Relaxed structures: P4/mmm TiAl(101) on I41md TaP(001)

5 cells of TiAl(101) on 6 of TaP(001), with [10-1] along [1-10]; the film is strained by +0.3% and −5.0% in the plane and +0.8% along its normal. The learned potential PET-MAD placed the film on the substrate, for up to three pairs of terminations. DFT then relaxed up to 6 Å on each side of the interface, with the rest of the substrate held and the rest of the film rigid, and the same atoms of each slab alone.

The interface (25 Al, 30 P, 30 Ta and 25 Ti atoms), relaxed in r2SCAN+rVV10:
110
Lattice="3.3177 3.3177 0 -9.9531 9.9531 0 0 0 38.4" pbc="T T F"
P -1.655 4.965 7.249
P 1.663 4.965 7.249
P -4.973 8.282 7.249
P -1.655 8.282 7.249
P -8.29 11.6 7.249
P -4.973 11.6 7.249
Ta 0.007 3.304 8.164
Ta -3.311 6.622 8.164
Ta 0.007 6.622 8.164
Ta -6.629 9.94 8.164
Ta -3.311 9.94 8.164
Ta -6.629 13.258 8.164
P 0.003 1.648 10.103
P -3.315 4.966 10.103
P 0.003 4.966 10.103
P -6.633 8.284 10.103
P -3.315 8.284 10.103
P -6.633 11.601 10.103
Ta -1.658 3.307 11.07
Ta 1.66 3.307 11.07
Ta -4.976 6.625 11.07
Ta -1.658 6.625 11.07
Ta -8.293 9.943 11.07
Ta -4.976 9.943 11.07
P 0 0 12.945
P -3.318 3.318 12.945
P 0 3.318 12.945
P -6.635 6.635 12.945
P -3.318 6.635 12.945
P -6.635 9.953 12.945
Ta -1.659 1.659 13.888
Ta 1.659 1.659 13.888
Ta -4.977 4.976 13.888
Ta -1.659 4.976 13.888
Ta -8.294 8.294 13.888
Ta -4.977 8.294 13.888
P -1.662 3.318 15.779
P 1.662 3.314 15.777
P -4.982 6.641 15.78
P -1.662 6.628 15.781
P -4.981 9.949 15.781
P -8.3 9.956 15.777
Ta -0.008 1.665 16.729
Ta -3.344 4.977 16.721
Ta 0.007 4.974 16.724
Ta -6.653 8.291 16.73
Ta -3.301 8.29 16.722
Ta -6.632 11.605 16.728
P 1.659 1.663 18.64
P -1.686 4.98 18.591
P 1.669 4.952 18.647
P -8.317 8.318 18.65
P -4.962 8.278 18.598
P -1.665 8.293 18.683
Ta -0.021 3.321 19.461
Ta 0.009 6.601 19.486
Ta -6.624 9.943 19.459
Ta -3.35 9.976 19.491
Ta 0.002 0.011 19.577
Ta -3.314 6.632 19.586
Al -1.47 4.688 21.477
Al -5.319 8.526 21.508
Ti 1.301 5.229 21.561
Ti -4.759 11.302 21.566
Al -7.45 10.612 21.932
Al 0.606 2.554 21.955
Ti -0.787 7.284 21.973
Ti -2.734 9.212 21.987
Ti 3.208 3.261 22.209
Al -3.428 6.579 22.159
Al -2.533 3.434 24.158
Ti 0.087 4.144 24.158
Ti -1.873 6.065 24.242
Al -6.566 7.463 24.169
Ti -3.934 8.122 24.244
Ti -5.856 10.08 24.151
Al -0.627 1.497 24.255
Ti 2.03 2.069 24.251
Al -4.567 5.431 24.268
Al -8.501 9.368 24.253
Ti 0.951 0.996 26.537
Ti -1.04 2.986 26.537
Al 1.615 3.65 26.537
Ti -3.03 4.977 26.537
Al -0.376 5.641 26.537
Ti -5.021 6.967 26.537
Al -2.367 7.631 26.537
Ti -7.011 8.958 26.537
Al -4.357 9.622 26.537
Al -6.348 11.612 26.537
Ti 3.153 3.196 28.843
Ti 1.163 5.187 28.843
Ti -0.828 7.178 28.843
Ti -2.819 9.168 28.843
Ti -4.809 11.159 28.843
Al 0.499 2.534 28.86
Al -1.492 4.525 28.86
Al -3.482 6.515 28.86
Al -5.473 8.506 28.86
Al -7.464 10.497 28.86
Ti 2.03 2.069 31.133
Ti 0.04 4.06 31.133
Ti -1.951 6.051 31.133
Ti -3.942 8.041 31.133
Ti -5.932 10.032 31.133
Al -0.613 1.417 31.278
Al -2.604 3.408 31.278
Al -4.594 5.398 31.278
Al -6.585 7.389 31.278
Al -8.576 9.379 31.278

The strained slab of P4/mmm TiAl(101) alone (25 Al and 25 Ti atoms), relaxed in r2SCAN+rVV10:
50
Lattice="3.3177 3.3177 0 -9.9531 9.9531 0 0 0 23.04" pbc="T T F"
Al 0.462 2.488 6.792
Al -1.529 4.479 6.792
Al -3.519 6.469 6.792
Al -5.51 8.46 6.792
Al -7.5 10.451 6.792
Ti 3.123 3.158 6.947
Ti 1.132 5.149 6.947
Ti -0.858 7.14 6.947
Ti -2.849 9.13 6.947
Ti -4.839 11.121 6.947
Al -0.64 1.385 9.197
Ti 2.008 2.043 9.201
Al -2.631 3.376 9.197
Ti 0.017 4.034 9.201
Al -4.622 5.366 9.197
Ti -1.973 6.024 9.201
Al -6.612 7.357 9.197
Ti -3.964 8.015 9.201
Al -8.603 9.348 9.197
Ti -5.954 10.006 9.201
Ti 0.894 0.929 11.521
Ti -1.097 2.919 11.521
Al 1.557 3.583 11.521
Ti -3.087 4.91 11.521
Al -0.433 5.573 11.521
Ti -5.078 6.9 11.521
Al -2.424 7.564 11.521
Ti -7.069 8.891 11.521
Al -4.415 9.555 11.521
Al -6.405 11.545 11.521
Al 0.442 2.467 13.844
Ti 3.096 3.129 13.827
Al -1.549 4.458 13.844
Ti 1.106 5.12 13.827
Al -3.54 6.448 13.844
Ti -0.885 7.111 13.827
Al -5.53 8.439 13.844
Ti -2.876 9.101 13.827
Al -7.521 10.43 13.844
Ti -4.866 11.092 13.827
Ti 1.973 2.002 16.116
Ti -0.018 3.993 16.116
Ti -2.008 5.984 16.116
Ti -3.999 7.974 16.116
Ti -5.989 9.965 16.116
Al -0.67 1.35 16.262
Al -2.661 3.34 16.262
Al -4.651 5.331 16.262
Al -6.642 7.322 16.262
Al -8.633 9.312 16.262
